Relaxed surfaces of Ag2CdSnSe2S2 (C2)

Miller indices refer to the conventional cell with roughly a = 13.5 Å, b = 5.9 Å, c = 6.0 Å, beta = 115.9°. A slab's termination, or an adsorbate's site, needn't be the most stable one. Unless it was free, the lattice is the bulk crystal's, which may come from another functional.

A (100) slab (6 Ag, 3 Cd, 6 S, 6 Se and 3 Sn atoms), relaxed in r2SCAN+rVV10 with the first 12 atoms held:
24
Lattice="5.8095 0 0 0 5.8435 0 0 0 31.1293" pbc="T T F"
S 4.316 4.469 11.649
Se 1.518 1.446 11.803
Ag 2.874 3.203 13.264
Ag 5.779 5.695 13.263
Se 4.423 1.609 14.725
S 1.411 4.429 14.879
Cd 2.918 0.088 16.295
Sn 0.045 3.01 16.295
S 1.411 1.592 17.712
Se 4.423 4.412 17.866
Ag 5.779 0.326 19.327
Ag 2.874 2.817 19.327
Ag 1.746 1.448 7.873
Ag 5.6 5.444 8.193
Se 1.734 3.995 8.378
S 4.266 1.477 8.622
Cd 5.77 2.908 10.242
Sn 2.872 5.807 10.181
Se 1.494 4.55 20.708
S 4.3 1.535 20.875
Sn 2.943 0.089 22.355
Cd 5.784 3.06 22.397
S 4.314 4.584 23.737
Se 1.514 1.511 23.85
